Relaxed structures from a DFT study of these cases:
- the reaction Hhfac → hfac* + H* (by O-H scission, with the H going to the surface's N; Hhfac = hexafluoroacetylacetone (enol)) on bare TiN(100)
- hexafluoroacetylacetone (enol) adsorbed on bare TiN(100)

They can include metastable forms and reference structures, such as a clean host or a free molecule. Learned potentials proposed many of the starting structures, and made any amorphous part.

A slab (C5F6H2N52O2Ti52), relaxed in r2SCAN+rVV10 with the first 52 atoms held:
119
Lattice="10.77 0 0 0 10.77 0 0 0 27.5" pbc="T T F"
N 0 0 6
Ti 2.071 0.414 6
N 4.142 0.828 6
Ti 6.214 1.243 6
N 8.285 1.657 6
Ti 10.356 2.071 6
N 1.657 2.485 6
Ti 3.728 2.9 6
N 5.799 3.314 6
Ti 7.87 3.728 6
N 9.942 4.142 6
Ti 1.243 4.557 6
N 3.314 4.971 6
Ti 5.385 5.385 6
N 7.456 5.799 6
Ti 9.527 6.214 6
N 0.828 6.628 6
Ti 2.9 7.042 6
N 4.971 7.456 6
Ti 7.042 7.87 6
N 9.113 8.285 6
Ti 0.414 8.699 6
N 2.485 9.113 6
Ti 4.557 9.527 6
N 6.628 9.942 6
Ti 8.699 10.356 6
Ti 0 0 8.112
N 2.071 0.414 8.112
Ti 4.142 0.828 8.112
N 6.214 1.243 8.112
Ti 8.285 1.657 8.112
N 10.356 2.071 8.112
Ti 1.657 2.485 8.112
N 3.728 2.9 8.112
Ti 5.799 3.314 8.112
N 7.87 3.728 8.112
Ti 9.942 4.142 8.112
N 1.243 4.557 8.112
Ti 3.314 4.971 8.112
N 5.385 5.385 8.112
Ti 7.456 5.799 8.112
N 9.527 6.214 8.112
Ti 0.828 6.628 8.112
N 2.9 7.042 8.112
Ti 4.971 7.456 8.112
N 7.042 7.87 8.112
Ti 9.113 8.285 8.112
N 0.414 8.699 8.112
Ti 2.485 9.113 8.112
N 4.557 9.527 8.112
Ti 6.628 9.942 8.112
N 8.699 10.356 8.112
N -0.001 0.001 10.241
Ti 2.065 0.411 10.229
N 4.145 0.829 10.242
Ti 6.235 1.238 10.225
N 8.285 1.654 10.247
Ti 10.339 2.06 10.238
N 1.654 2.483 10.244
Ti 3.733 2.901 10.231
N 5.802 3.314 10.249
Ti 7.873 3.717 10.232
N 9.94 4.143 10.248
Ti 1.24 4.555 10.229
N 3.314 4.972 10.243
Ti 5.388 5.389 10.233
N 7.456 5.802 10.249
Ti 9.52 6.226 10.228
N 0.826 6.628 10.242
Ti 2.9 7.046 10.232
N 4.976 7.461 10.248
Ti 7.059 7.889 10.244
Ti 0.39 8.702 10.223
N 2.482 9.114 10.246
Ti 4.566 9.529 10.229
Ti 8.698 10.351 10.205
N 9.112 8.282 10.269
N 6.627 9.943 10.25
Ti 4.136 0.827 12.237
Ti 1.658 2.483 12.241
Ti 9.939 4.13 12.246
Ti 3.315 4.971 12.241
Ti 7.458 5.807 12.247
Ti 0.826 6.631 12.238
Ti 4.968 7.464 12.244
Ti 2.483 9.116 12.245
N 8.712 10.345 12.199
Ti 10.767 0.007 12.275
N 6.193 1.252 12.31
Ti 5.807 3.307 12.254
N 0.426 8.697 12.3
Ti 6.623 9.957 12.321
N 2.068 0.415 12.388
Ti 8.289 1.642 12.369
N 10.361 2.08 12.383
N 3.728 2.901 12.387
N 7.87 3.723 12.388
N 1.244 4.557 12.386
N 5.384 5.388 12.388
N 9.53 6.213 12.376
N 2.897 7.043 12.386
N 7.039 7.87 12.396
Ti 9.118 8.291 12.447
N 4.555 9.532 12.387
O 9.257 8.696 14.406
O 7.13 10.406 14.421
C 8.099 0.738 14.502
H 7.603 9.609 14.733
C 9.923 9.775 14.829
C 9.433 0.282 14.893
F 1.249 8.578 14.953
F 6.348 2.255 15.075
H 10.07 1.029 15.349
C 7.546 1.74 15.476
F 8.392 2.787 15.604
C 0.431 9.468 15.586
F 1.179 10.562 15.818
F 7.326 1.262 16.719
F 0.151 8.908 16.776

A slab (C5F6H2N52O2Ti52), relaxed in r2SCAN+rVV10 with the first 52 atoms held:
119
Lattice="10.77 0 0 0 10.77 0 0 0 27.5" pbc="T T F"
N 0 0 6
Ti 2.071 0.414 6
N 4.142 0.828 6
Ti 6.214 1.243 6
N 8.285 1.657 6
Ti 10.356 2.071 6
N 1.657 2.485 6
Ti 3.728 2.9 6
N 5.799 3.314 6
Ti 7.87 3.728 6
N 9.942 4.142 6
Ti 1.243 4.557 6
N 3.314 4.971 6
Ti 5.385 5.385 6
N 7.456 5.799 6
Ti 9.527 6.214 6
N 0.828 6.628 6
Ti 2.9 7.042 6
N 4.971 7.456 6
Ti 7.042 7.87 6
N 9.113 8.285 6
Ti 0.414 8.699 6
N 2.485 9.113 6
Ti 4.557 9.527 6
N 6.628 9.942 6
Ti 8.699 10.356 6
Ti 0 0 8.112
N 2.071 0.414 8.112
Ti 4.142 0.828 8.112
N 6.214 1.243 8.112
Ti 8.285 1.657 8.112
N 10.356 2.071 8.112
Ti 1.657 2.485 8.112
N 3.728 2.9 8.112
Ti 5.799 3.314 8.112
N 7.87 3.728 8.112
Ti 9.942 4.142 8.112
N 1.243 4.557 8.112
Ti 3.314 4.971 8.112
N 5.385 5.385 8.112
Ti 7.456 5.799 8.112
N 9.527 6.214 8.112
Ti 0.828 6.628 8.112
N 2.9 7.042 8.112
Ti 4.971 7.456 8.112
N 7.042 7.87 8.112
Ti 9.113 8.285 8.112
N 0.414 8.699 8.112
Ti 2.485 9.113 8.112
N 4.557 9.527 8.112
Ti 6.628 9.942 8.112
N 8.699 10.356 8.112
Ti 2.054 0.402 10.24
N 4.14 0.828 10.244
Ti 6.218 1.246 10.23
N 8.289 1.657 10.249
Ti 10.36 2.059 10.231
N 1.657 2.485 10.249
Ti 3.726 2.901 10.231
N 5.799 3.316 10.244
Ti 7.872 3.732 10.231
N 9.941 4.144 10.248
Ti 1.238 4.566 10.227
N 3.311 4.972 10.246
Ti 5.383 5.389 10.233
N 7.46 5.804 10.247
Ti 9.543 6.232 10.241
Ti 2.877 7.044 10.233
N 4.968 7.458 10.244
Ti 7.051 7.874 10.228
Ti 0.413 8.697 10.204
N 2.485 9.113 10.245
Ti 4.55 9.525 10.222
N 6.631 9.944 10.241
Ti 8.723 10.352 10.225
N 0.002 10.767 10.249
N 0.828 6.624 10.262
N 9.113 8.287 10.251
Ti 4.143 0.826 12.238
Ti 1.654 2.474 12.247
Ti 5.8 3.315 12.242
Ti 9.941 4.146 12.244
Ti 3.31 4.98 12.248
Ti 7.456 5.807 12.243
Ti 4.976 7.468 12.242
N 0.428 8.685 12.195
Ti 6.623 9.945 12.234
Ti 8.294 1.651 12.253
N 2.915 7.041 12.335
Ti 9.105 8.307 12.323
Ti 2.483 9.11 12.279
N 8.681 10.368 12.315
N 2.078 0.42 12.386
N 6.213 1.245 12.387
N 10.356 2.065 12.388
N 3.729 2.901 12.387
N 7.869 3.731 12.387
N 1.243 4.552 12.371
N 5.385 5.388 12.387
N 9.517 6.211 12.386
Ti 0.815 6.621 12.421
N 7.04 7.879 12.387
N 4.557 9.534 12.366
Ti 0.01 10.753 12.379
O 0.837 6.976 14.399
O 9.624 8.752 14.42
C 10.632 9.823 14.504
H 10.088 7.932 14.697
C 1.579 7.992 14.833
C 1.184 9.299 14.895
F 8.928 0.598 15.125
F 3.943 8.355 15.108
F 3.22 6.309 15.199
H 1.865 10.005 15.358
C 10.119 0.052 15.501
C 2.889 7.58 15.49
F 0.223 1.078 15.626
F 9.91 10.336 16.744
F 2.831 7.668 16.829

A slab (C5F6H2N52O2Ti52), relaxed in r2SCAN+rVV10 with the first 52 atoms held:
119
Lattice="10.77 0 0 0 10.77 0 0 0 27.5" pbc="T T F"
N 0 0 6
Ti 2.071 0.414 6
N 4.142 0.828 6
Ti 6.214 1.243 6
N 8.285 1.657 6
Ti 10.356 2.071 6
N 1.657 2.485 6
Ti 3.728 2.9 6
N 5.799 3.314 6
Ti 7.87 3.728 6
N 9.942 4.142 6
Ti 1.243 4.557 6
N 3.314 4.971 6
Ti 5.385 5.385 6
N 7.456 5.799 6
Ti 9.527 6.214 6
N 0.828 6.628 6
Ti 2.9 7.042 6
N 4.971 7.456 6
Ti 7.042 7.87 6
N 9.113 8.285 6
Ti 0.414 8.699 6
N 2.485 9.113 6
Ti 4.557 9.527 6
N 6.628 9.942 6
Ti 8.699 10.356 6
Ti 0 0 8.112
N 2.071 0.414 8.112
Ti 4.142 0.828 8.112
N 6.214 1.243 8.112
Ti 8.285 1.657 8.112
N 10.356 2.071 8.112
Ti 1.657 2.485 8.112
N 3.728 2.9 8.112
Ti 5.799 3.314 8.112
N 7.87 3.728 8.112
Ti 9.942 4.142 8.112
N 1.243 4.557 8.112
Ti 3.314 4.971 8.112
N 5.385 5.385 8.112
Ti 7.456 5.799 8.112
N 9.527 6.214 8.112
Ti 0.828 6.628 8.112
N 2.9 7.042 8.112
Ti 4.971 7.456 8.112
N 7.042 7.87 8.112
Ti 9.113 8.285 8.112
N 0.414 8.699 8.112
Ti 2.485 9.113 8.112
N 4.557 9.527 8.112
Ti 6.628 9.942 8.112
N 8.699 10.356 8.112
Ti 2.076 0.403 10.231
N 4.144 0.823 10.243
Ti 6.221 1.223 10.229
N 8.285 1.654 10.24
Ti 10.351 2.065 10.236
N 1.656 2.483 10.243
Ti 3.727 2.901 10.224
N 5.798 3.315 10.239
Ti 7.871 3.716 10.224
N 9.94 4.142 10.242
Ti 1.242 4.562 10.231
N 3.312 4.974 10.244
Ti 5.378 5.407 10.223
N 7.454 5.799 10.234
Ti 9.522 6.225 10.237
N 0.828 6.631 10.248
Ti 2.909 7.055 10.233
Ti 7.024 7.887 10.217
Ti 0.413 8.698 10.246
Ti 4.569 9.506 10.226
N 6.63 9.942 10.25
Ti 8.688 10.35 10.221
N 0.001 10.766 10.247
N 4.968 7.455 10.271
N 9.109 8.285 10.265
N 2.487 9.113 10.255
Ti 4.135 0.833 12.233
Ti 1.656 2.483 12.239
Ti 5.797 3.304 12.228
Ti 9.94 4.143 12.239
Ti 3.315 4.975 12.239
Ti 7.454 5.774 12.216
Ti 0.811 6.633 12.246
Ti 0.003 10.762 12.248
Ti 8.287 1.668 12.27
N 7.038 7.85 12.26
Ti 9.096 8.277 12.317
Ti 2.493 9.109 12.29
N 4.559 9.54 12.318
N 8.725 10.366 12.274
N 2.074 0.422 12.382
N 6.202 1.247 12.369
N 10.36 2.073 12.386
N 3.726 2.903 12.385
N 7.866 3.727 12.383
N 1.241 4.556 12.387
N 5.387 5.375 12.368
N 9.516 6.208 12.403
N 2.895 7.032 12.356
N 0.409 8.698 12.399
Ti 6.641 9.987 12.371
Ti 4.992 7.455 12.452
O 5.174 7.662 14.399
H 7.442 7.833 14.545
F 8.049 1.305 14.589
O 8.115 8.528 14.604
C 7.325 9.761 14.578
F 2.726 9.083 14.67
F 9.549 10.536 14.96
C 5.069 8.778 15.104
C 8.246 0.035 15.158
C 6.02 9.735 15.242
C 3.705 8.972 15.69
H 5.753 10.614 15.819
F 3.291 7.931 16.414
F 3.56 10.079 16.417
F 8.105 0.265 16.474

A slab (C5F6H2N52O2Ti52), relaxed in r2SCAN+rVV10 with the first 52 atoms held:
119
Lattice="10.77 0 0 0 10.77 0 0 0 27.5" pbc="T T F"
N 0 0 6
Ti 2.071 0.414 6
N 4.142 0.828 6
Ti 6.214 1.243 6
N 8.285 1.657 6
Ti 10.356 2.071 6
N 1.657 2.485 6
Ti 3.728 2.9 6
N 5.799 3.314 6
Ti 7.87 3.728 6
N 9.942 4.142 6
Ti 1.243 4.557 6
N 3.314 4.971 6
Ti 5.385 5.385 6
N 7.456 5.799 6
Ti 9.527 6.214 6
N 0.828 6.628 6
Ti 2.9 7.042 6
N 4.971 7.456 6
Ti 7.042 7.87 6
N 9.113 8.285 6
Ti 0.414 8.699 6
N 2.485 9.113 6
Ti 4.557 9.527 6
N 6.628 9.942 6
Ti 8.699 10.356 6
Ti 0 0 8.112
N 2.071 0.414 8.112
Ti 4.142 0.828 8.112
N 6.214 1.243 8.112
Ti 8.285 1.657 8.112
N 10.356 2.071 8.112
Ti 1.657 2.485 8.112
N 3.728 2.9 8.112
Ti 5.799 3.314 8.112
N 7.87 3.728 8.112
Ti 9.942 4.142 8.112
N 1.243 4.557 8.112
Ti 3.314 4.971 8.112
N 5.385 5.385 8.112
Ti 7.456 5.799 8.112
N 9.527 6.214 8.112
Ti 0.828 6.628 8.112
N 2.9 7.042 8.112
Ti 4.971 7.456 8.112
N 7.042 7.87 8.112
Ti 9.113 8.285 8.112
N 0.414 8.699 8.112
Ti 2.485 9.113 8.112
N 4.557 9.527 8.112
Ti 6.628 9.942 8.112
N 8.699 10.356 8.112
N 0 0.004 10.247
Ti 2.083 0.421 10.222
N 4.141 0.828 10.249
Ti 6.202 1.264 10.227
Ti 10.357 2.072 10.247
Ti 3.746 2.882 10.217
Ti 7.861 3.715 10.233
N 9.942 4.138 10.249
Ti 1.247 4.544 10.237
N 3.316 4.971 10.234
Ti 5.393 5.362 10.223
N 7.459 5.795 10.243
Ti 9.53 6.208 10.231
N 0.83 6.627 10.242
Ti 2.899 7.055 10.224
N 4.972 7.456 10.239
Ti 7.042 7.868 10.224
N 9.114 8.287 10.243
Ti 0.419 8.704 10.236
N 2.484 9.116 10.24
Ti 4.548 9.546 10.228
N 6.625 9.947 10.243
Ti 8.695 10.368 10.231
N 8.284 1.657 10.254
N 1.661 2.485 10.265
N 5.801 3.314 10.271
Ti 10.767 0.007 12.248
Ti 9.958 4.137 12.248
Ti 3.315 4.996 12.216
Ti 7.456 5.795 12.239
Ti 0.83 6.627 12.24
Ti 4.973 7.465 12.228
Ti 9.114 8.287 12.238
Ti 6.634 9.937 12.233
N 2.046 0.405 12.276
N 6.211 1.23 12.317
Ti 8.276 1.66 12.29
Ti 1.675 2.491 12.318
N 3.732 2.92 12.258
Ti 2.483 9.103 12.271
Ti 4.13 0.782 12.37
N 10.362 2.072 12.398
N 7.875 3.737 12.356
N 1.254 4.562 12.403
N 5.383 5.395 12.368
N 9.529 6.213 12.388
N 2.904 7.043 12.383
N 7.045 7.867 12.384
N 0.41 8.697 12.386
N 4.568 9.522 12.368
N 8.696 10.348 12.38
Ti 5.779 3.317 12.452
O 5.594 3.112 14.398
H 3.337 2.935 14.54
C 3.454 1.007 14.579
O 2.664 2.24 14.606
F 2.723 9.465 14.586
F 8.047 1.664 14.659
F 1.229 0.236 14.967
C 5.706 1.996 15.105
C 4.76 1.035 15.241
C 2.531 10.734 15.159
C 7.072 1.809 15.684
H 5.028 0.157 15.818
F 7.217 0.719 16.437
F 7.502 2.865 16.376
F 2.679 10.499 16.473

A slab (C5F6H2N52O2Ti52), relaxed in r2SCAN+rVV10 with the first 52 atoms held:
119
Lattice="10.77 0 0 0 10.77 0 0 0 27.5" pbc="T T F"
N 0 0 6
Ti 2.071 0.414 6
N 4.142 0.828 6
Ti 6.214 1.243 6
N 8.285 1.657 6
Ti 10.356 2.071 6
N 1.657 2.485 6
Ti 3.728 2.9 6
N 5.799 3.314 6
Ti 7.87 3.728 6
N 9.942 4.142 6
Ti 1.243 4.557 6
N 3.314 4.971 6
Ti 5.385 5.385 6
N 7.456 5.799 6
Ti 9.527 6.214 6
N 0.828 6.628 6
Ti 2.9 7.042 6
N 4.971 7.456 6
Ti 7.042 7.87 6
N 9.113 8.285 6
Ti 0.414 8.699 6
N 2.485 9.113 6
Ti 4.557 9.527 6
N 6.628 9.942 6
Ti 8.699 10.356 6
Ti 0 0 8.112
N 2.071 0.414 8.112
Ti 4.142 0.828 8.112
N 6.214 1.243 8.112
Ti 8.285 1.657 8.112
N 10.356 2.071 8.112
Ti 1.657 2.485 8.112
N 3.728 2.9 8.112
Ti 5.799 3.314 8.112
N 7.87 3.728 8.112
Ti 9.942 4.142 8.112
N 1.243 4.557 8.112
Ti 3.314 4.971 8.112
N 5.385 5.385 8.112
Ti 7.456 5.799 8.112
N 9.527 6.214 8.112
Ti 0.828 6.628 8.112
N 2.9 7.042 8.112
Ti 4.971 7.456 8.112
N 7.042 7.87 8.112
Ti 9.113 8.285 8.112
N 0.414 8.699 8.112
Ti 2.485 9.113 8.112
N 4.557 9.527 8.112
Ti 6.628 9.942 8.112
N 8.699 10.356 8.112
Ti 2.05 0.417 10.24
N 4.142 0.828 10.245
Ti 6.23 1.246 10.242
Ti 10.353 2.043 10.211
N 1.657 2.484 10.242
Ti 3.728 2.894 10.232
N 5.802 3.312 10.246
Ti 7.874 3.717 10.236
N 9.942 4.143 10.238
Ti 1.246 4.546 10.233
N 3.314 4.968 10.242
Ti 5.386 5.381 10.231
N 7.458 5.797 10.241
Ti 9.523 6.238 10.214
N 0.826 6.63 10.242
Ti 2.893 7.042 10.227
N 4.973 7.457 10.241
Ti 7.061 7.876 10.221
Ti 0.391 8.715 10.225
N 2.478 9.114 10.247
Ti 4.554 9.53 10.225
N 6.631 9.944 10.243
Ti 8.721 10.349 10.23
N 8.288 1.652 10.266
N 9.113 8.287 10.267
N 0 10.769 10.251
Ti 4.141 0.829 12.242
N 10.362 2.095 12.247
Ti 5.808 3.308 12.246
Ti 9.942 4.147 12.223
Ti 3.31 4.967 12.24
Ti 7.461 5.803 12.235
Ti 0.824 6.627 12.234
Ti 4.963 7.454 12.233
Ti 2.488 9.116 12.243
Ti 6.622 9.941 12.233
Ti 8.311 1.656 12.344
Ti 1.648 2.482 12.274
N 9.529 6.204 12.342
N 7.022 7.864 12.343
N 8.684 10.348 12.299
N 2.074 0.411 12.381
N 6.217 1.237 12.408
N 3.732 2.9 12.388
N 7.878 3.732 12.393
N 1.239 4.563 12.376
N 5.385 5.385 12.386
N 2.899 7.039 12.386
Ti 9.111 8.294 12.448
N 0.428 8.7 12.36
N 4.555 9.524 12.386
Ti 0.002 10.76 12.394
O 9.085 8.361 14.359
O 9.09 1.404 14.463
F 1.085 2.416 14.508
C 10.295 0.498 14.6
H 8.528 1.241 15.233
C 0.591 1.341 15.266
C 9.461 8.979 15.435
F 1.676 0.607 15.55
C 9.992 10.211 15.61
F 0.203 1.946 16.407
F 9.92 6.938 16.522
C 9.227 8.089 16.648
H 10.218 10.444 16.646
F 7.924 7.749 16.744
F 9.581 8.64 17.817

A slab (C5F6H2N52O2Ti52), relaxed in r2SCAN+rVV10 with the first 52 atoms held:
119
Lattice="10.77 0 0 0 10.77 0 0 0 27.5" pbc="T T F"
N 0 0 6
Ti 2.071 0.414 6
N 4.142 0.828 6
Ti 6.214 1.243 6
N 8.285 1.657 6
Ti 10.356 2.071 6
N 1.657 2.485 6
Ti 3.728 2.9 6
N 5.799 3.314 6
Ti 7.87 3.728 6
N 9.942 4.142 6
Ti 1.243 4.557 6
N 3.314 4.971 6
Ti 5.385 5.385 6
N 7.456 5.799 6
Ti 9.527 6.214 6
N 0.828 6.628 6
Ti 2.9 7.042 6
N 4.971 7.456 6
Ti 7.042 7.87 6
N 9.113 8.285 6
Ti 0.414 8.699 6
N 2.485 9.113 6
Ti 4.557 9.527 6
N 6.628 9.942 6
Ti 8.699 10.356 6
Ti 0 0 8.112
N 2.071 0.414 8.112
Ti 4.142 0.828 8.112
N 6.214 1.243 8.112
Ti 8.285 1.657 8.112
N 10.356 2.071 8.112
Ti 1.657 2.485 8.112
N 3.728 2.9 8.112
Ti 5.799 3.314 8.112
N 7.87 3.728 8.112
Ti 9.942 4.142 8.112
N 1.243 4.557 8.112
Ti 3.314 4.971 8.112
N 5.385 5.385 8.112
Ti 7.456 5.799 8.112
N 9.527 6.214 8.112
Ti 0.828 6.628 8.112
N 2.9 7.042 8.112
Ti 4.971 7.456 8.112
N 7.042 7.87 8.112
Ti 9.113 8.285 8.112
N 0.414 8.699 8.112
Ti 2.485 9.113 8.112
N 4.557 9.527 8.112
Ti 6.628 9.942 8.112
N 8.699 10.356 8.112
N 0 0.004 10.247
Ti 2.074 0.435 10.237
N 4.142 0.827 10.242
Ti 6.2 1.263 10.224
N 8.285 1.659 10.243
Ti 10.368 2.078 10.231
N 1.661 2.487 10.246
Ti 3.733 2.902 10.204
Ti 7.857 3.725 10.228
N 9.941 4.142 10.25
Ti 1.256 4.539 10.225
Ti 5.377 5.362 10.243
N 7.452 5.795 10.248
Ti 9.526 6.209 10.234
N 0.829 6.626 10.243
Ti 2.904 7.033 10.228
N 4.97 7.45 10.247
Ti 7.038 7.865 10.232
N 9.111 8.284 10.243
Ti 0.413 8.705 10.227
N 2.484 9.116 10.244
Ti 4.555 9.53 10.234
N 6.624 9.945 10.248
Ti 8.695 10.357 10.232
N 5.802 3.315 10.268
N 3.313 4.971 10.25
Ti 0.002 0.01 12.247
Ti 8.28 1.659 12.239
N 3.744 2.891 12.2
Ti 7.453 5.791 12.248
Ti 0.826 6.632 12.235
Ti 4.965 7.458 12.245
Ti 9.111 8.286 12.241
Ti 2.485 9.114 12.239
Ti 6.625 9.942 12.248
Ti 4.135 0.827 12.275
N 6.22 1.231 12.302
Ti 9.958 4.14 12.253
N 1.226 4.572 12.311
Ti 3.299 4.968 12.32
N 2.065 0.406 12.381
N 10.362 2.074 12.386
Ti 1.672 2.486 12.366
Ti 5.795 3.304 12.448
N 7.871 3.725 12.376
N 5.383 5.388 12.395
N 9.526 6.215 12.389
N 2.893 7.042 12.387
N 7.042 7.869 12.389
N 0.411 8.701 12.385
N 4.555 9.527 12.393
N 8.697 10.358 12.385
O 5.482 3.022 14.406
O 3.074 4.324 14.423
C 2.437 3.002 14.499
H 3.989 4.201 14.746
C 4.743 1.992 14.829
C 3.376 1.948 14.887
F 6.656 0.521 14.956
F 0.36 4.023 15.075
H 2.933 1.068 15.338
C 1.299 3.117 15.473
C 5.519 0.932 15.588
F 0.663 1.93 15.596
F 4.799 10.589 15.82
F 1.653 3.502 16.719
F 5.926 1.407 16.777

A slab (C5F6H2N52O2Ti52), relaxed in r2SCAN+rVV10 with the first 52 atoms held:
119
Lattice="10.77 0 0 0 10.77 0 0 0 27.5" pbc="T T F"
N 0 0 6
Ti 2.071 0.414 6
N 4.142 0.828 6
Ti 6.214 1.243 6
N 8.285 1.657 6
Ti 10.356 2.071 6
N 1.657 2.485 6
Ti 3.728 2.9 6
N 5.799 3.314 6
Ti 7.87 3.728 6
N 9.942 4.142 6
Ti 1.243 4.557 6
N 3.314 4.971 6
Ti 5.385 5.385 6
N 7.456 5.799 6
Ti 9.527 6.214 6
N 0.828 6.628 6
Ti 2.9 7.042 6
N 4.971 7.456 6
Ti 7.042 7.87 6
N 9.113 8.285 6
Ti 0.414 8.699 6
N 2.485 9.113 6
Ti 4.557 9.527 6
N 6.628 9.942 6
Ti 8.699 10.356 6
Ti 0 0 8.112
N 2.071 0.414 8.112
Ti 4.142 0.828 8.112
N 6.214 1.243 8.112
Ti 8.285 1.657 8.112
N 10.356 2.071 8.112
Ti 1.657 2.485 8.112
N 3.728 2.9 8.112
Ti 5.799 3.314 8.112
N 7.87 3.728 8.112
Ti 9.942 4.142 8.112
N 1.243 4.557 8.112
Ti 3.314 4.971 8.112
N 5.385 5.385 8.112
Ti 7.456 5.799 8.112
N 9.527 6.214 8.112
Ti 0.828 6.628 8.112
N 2.9 7.042 8.112
Ti 4.971 7.456 8.112
N 7.042 7.87 8.112
Ti 9.113 8.285 8.112
N 0.414 8.699 8.112
Ti 2.485 9.113 8.112
N 4.557 9.527 8.112
Ti 6.628 9.942 8.112
N 8.699 10.356 8.112
N 0.002 0.001 10.234
Ti 2.073 0.422 10.224
N 4.141 0.826 10.236
Ti 6.204 1.249 10.223
N 8.285 1.657 10.239
Ti 10.361 2.074 10.219
N 1.66 2.489 10.239
Ti 3.743 2.921 10.228
Ti 7.848 3.725 10.23
N 9.944 4.142 10.238
Ti 1.264 4.561 10.246
Ti 5.368 5.38 10.218
N 7.457 5.798 10.234
Ti 9.536 6.213 10.228
N 0.834 6.628 10.238
Ti 2.923 7.027 10.227
Ti 7.022 7.862 10.228
N 9.112 8.285 10.236
Ti 0.423 8.698 10.222
N 2.486 9.114 10.235
Ti 4.552 9.517 10.221
N 6.626 9.943 10.238
Ti 8.701 10.357 10.217
N 5.8 3.314 10.282
N 3.313 4.971 10.279
N 4.973 7.455 10.283
Ti 0.001 -0.001 12.229
Ti 4.126 0.81 12.247
Ti 8.311 1.653 12.234
N 3.717 2.861 12.25
Ti 9.969 4.133 12.234
Ti 7.563 5.813 12.215
N 2.873 7.077 12.246
Ti 9.116 8.305 12.229
Ti 2.467 9.118 12.247
Ti 6.641 9.961 12.233
Ti 1.643 2.45 12.261
N 5.409 5.388 12.332
Ti 0.79 6.652 12.262
N 2.063 0.408 12.366
N 6.227 1.231 12.386
N 10.352 2.064 12.387
Ti 5.836 3.203 12.409
N 7.88 3.729 12.378
N 1.232 4.552 12.411
Ti 3.192 4.954 12.412
N 9.534 6.22 12.399
Ti 4.977 7.572 12.41
N 7.053 7.872 12.381
N 0.408 8.712 12.366
N 4.558 9.538 12.387
N 8.705 10.356 12.382
H 5.462 5.4 13.356
O 5.362 3.619 14.325
O 4.689 6.999 14.322
F 2.068 2.466 14.623
F 1.202 6.801 14.62
F 3.993 1.409 14.677
C 4.107 3.797 14.691
C 3.595 6.35 14.677
F 2.577 8.513 14.675
C 3.38 4.979 14.907
C 3.381 2.545 15.111
C 2.447 7.228 15.104
H 2.382 4.781 15.288
F 3.235 2.401 16.433
F 2.261 7.302 16.427
